Relaxed structures: PbO2

The amount of Mg in PbO2 was varied, by putting it in place of one Pb atom in cells of 24 and 12 atoms. In each cell the atoms and the lattice relaxed.

Mg substituting for Pb in PbO2 (Pa-3), 12.5% Mg, spin-polarized, relaxed in r2SCAN:
{"group": "R-3", "cell": {"a": 7.55, "c": 18.465}, "sites": [["Mg", "3a", 0, 0, 0], ["O", "6c", 0, 0, 0.1723], ["O", "6c", 0, 0, 0.3311], ["O", "18f", 0.0409, 0.7708, 0.4431], ["O", "18f", 0.0504, 0.7793, 0.9456], ["Pb", "3b", 0, 0, 0.5], ["Pb", "9d", 0, 0.5, 0.5], ["Pb", "9e", 0, 0.5, 0]]}

Mg substituting for Pb in PbO2 (Pa-3), 12.5% Mg, spin-polarized, relaxed in PBEsol:
{"group": "R-3", "cell": {"a": 7.571, "c": 18.437}, "sites": [["Mg", "3a", 0, 0, 0], ["O", "6c", 0, 0, 0.1723], ["O", "6c", 0, 0, 0.3311], ["O", "18f", 0.0392, 0.77, 0.4431], ["O", "18f", 0.0511, 0.7794, 0.9456], ["Pb", "3b", 0, 0, 0.5], ["Pb", "9d", 0, 0.5, 0.5], ["Pb", "9e", 0, 0.5, 0]]}

Mg substituting for Pb in PbO2 (Pa-3), 12.5% Mg, spin-polarized, relaxed in HISS:
{"group": "R-3", "cell": {"a": 7.433, "c": 18.161}, "sites": [["Mg", "3a", 0, 0, 0], ["O", "6c", 0, 0, 0.1711], ["O", "6c", 0, 0, 0.3319], ["O", "18f", 0.0448, 0.7722, 0.4436], ["O", "18f", 0.0531, 0.7789, 0.946], ["Pb", "3b", 0, 0, 0.5], ["Pb", "9d", 0, 0.5, 0.5], ["Pb", "9e", 0, 0.5, 0]]}

Mg substituting for Pb in PbO2 (Pa-3), 25% Mg, spin-polarized, relaxed in r2SCAN:
{"group": "R-3", "cell": {"a": 7.454, "c": 9.196}, "sites": [["Mg", "3a", 0, 0, 0], ["O", "6c", 0, 0, 0.3513], ["O", "18f", 0.0223, 0.7649, 0.1146], ["Pb", "9e", 0, 0.5, 0]]}

Mg substituting for Pb in PbO2 (Pa-3), 25% Mg, spin-polarized, relaxed in PBEsol:
{"group": "R-3", "cell": {"a": 7.478, "c": 9.161}, "sites": [["Mg", "3a", 0, 0, 0], ["O", "6c", 0, 0, 0.3516], ["O", "18f", 0.0217, 0.7651, 0.1143], ["Pb", "9e", 0, 0.5, 0]]}
